Relaxed crystal structures

TiNi4Be8 (I4/mmm), relaxed in r2SCAN:
{"group": "I4/mmm", "cell": {"a": 7.612, "c": 4.175}, "sites": [["Ti", "2a", 0, 0, 0], ["Be", "8f", 0.25, 0.25, 0.25], ["Be", "8i", 0.3555, 0, 0], ["Ni", "8j", 0.2725, 0.5, 0]]}

CoNi4Be8 (R-3m), relaxed in r2SCAN:
{"group": "R-3m", "cell": {"a": 3.628, "c": 29.032}, "sites": [["Co", "3a", 0, 0, 0], ["Be", "6c", 0, 0, 0.0761], ["Be", "6c", 0, 0, 0.1522], ["Ni", "6c", 0, 0, 0.2289], ["Be", "6c", 0, 0, 0.3077], ["Ni", "6c", 0, 0, 0.3851], ["Be", "6c", 0, 0, 0.4607]]}

Ni4CuBe8 (R-3m), relaxed in r2SCAN:
{"group": "R-3m", "cell": {"a": 3.657, "c": 29.293}, "sites": [["Cu", "3a", 0, 0, 0], ["Be", "6c", 0, 0, 0.0781], ["Be", "6c", 0, 0, 0.1526], ["Ni", "6c", 0, 0, 0.2281], ["Be", "6c", 0, 0, 0.3052], ["Ni", "6c", 0, 0, 0.3848], ["Be", "6c", 0, 0, 0.46]]}

CoNi4Be8 (I-42m), relaxed in r2SCAN:
{"group": "I-42m", "cell": {"a": 7.779, "c": 7.685}, "sites": [["Co", "4e", 0, 0, 0.3586], ["Ni", "8f", 0.3491, 0, 0], ["Ni", "8i", 0.8191, 0.8191, 0.8131], ["Be", "8i", 0.1134, 0.1134, 0.1121], ["Be", "8i", 0.3105, 0.3105, 0.0237], ["Be", "16j", 0.3166, 0.026, 0.3175]]}

CoNi4Be8 (I4/mmm), relaxed in r2SCAN:
{"group": "I4/mmm", "cell": {"a": 2.591, "c": 32.886}, "sites": [["Co", "2a", 0, 0, 0], ["Ni", "4e", 0, 0, 0.0784], ["Be", "4e", 0, 0, 0.1537], ["Be", "4e", 0, 0, 0.2313], ["Ni", "4e", 0, 0, 0.3075], ["Be", "4e", 0, 0, 0.3835], ["Be", "4e", 0, 0, 0.4629]]}

Ni4Be8Si (I4/m), relaxed in r2SCAN:
{"group": "I4/m", "cell": {"a": 8.897, "c": 2.872}, "sites": [["Si", "2a", 0, 0, 0], ["Ni", "8h", 0.7021, 0.5413, 0], ["Be", "8h", 0.2333, 0.8446, 0], ["Be", "8h", 0.3917, 0.0797, 0]]}

Ni4Be8Ge (I4/m), relaxed in r2SCAN:
{"group": "I4/m", "cell": {"a": 8.912, "c": 2.948}, "sites": [["Ge", "2a", 0, 0, 0], ["Ni", "8h", 0.7067, 0.5422, 0], ["Be", "8h", 0.2357, 0.8435, 0], ["Be", "8h", 0.3919, 0.0791, 0]]}

CoNi4Be8 (C2/m), relaxed in r2SCAN:
{"group": "C2/m", "cell": {"a": 14.823, "b": 2.627, "c": 5.675, "beta": 94.91}, "sites": [["Co", "2a", 0, 0, 0], ["Ni", "4i", 0.0787, 0, 0.6161], ["Ni", "4i", 0.1602, 0, 0.2303], ["Be", "4i", 0.2257, 0, 0.8509], ["Be", "4i", 0.306, 0, 0.4582], ["Be", "4i", 0.3888, 0, 0.0714], ["Be", "4i", 0.4593, 0, 0.6987]]}

CoNi4Be8 (P2/m), relaxed in r2SCAN:
{"group": "P2/m", "cell": {"a": 9.175, "b": 2.634, "c": 9.175, "beta": 90.26}, "sites": [["Co", "2m", 0.3843, 0, 0.0766], ["Ni", "2m", 0.2256, 0, 0.8481], ["Ni", "2m", 0.4614, 0, 0.6876], ["Ni", "2m", 0.9196, 0, 0.3876], ["Ni", "2m", 0.1535, 0, 0.2324], ["Be", "1a", 0, 0, 0], ["Be", "2m", 0.6917, 0, 0.5383], ["Be", "1h", 0.5, 0.5, 0.5], ["Be", "2n", 0.7295, 0.5, 0.3454], ["Be", "2n", 0.963, 0.5, 0.195], ["Be", "2n", 0.1957, 0.5, 0.0418], ["Be", "2n", 0.4248, 0.5, 0.8863], ["Be", "2n", 0.6525, 0.5, 0.7344], ["Be", "2n", 0.885, 0.5, 0.5782]]}
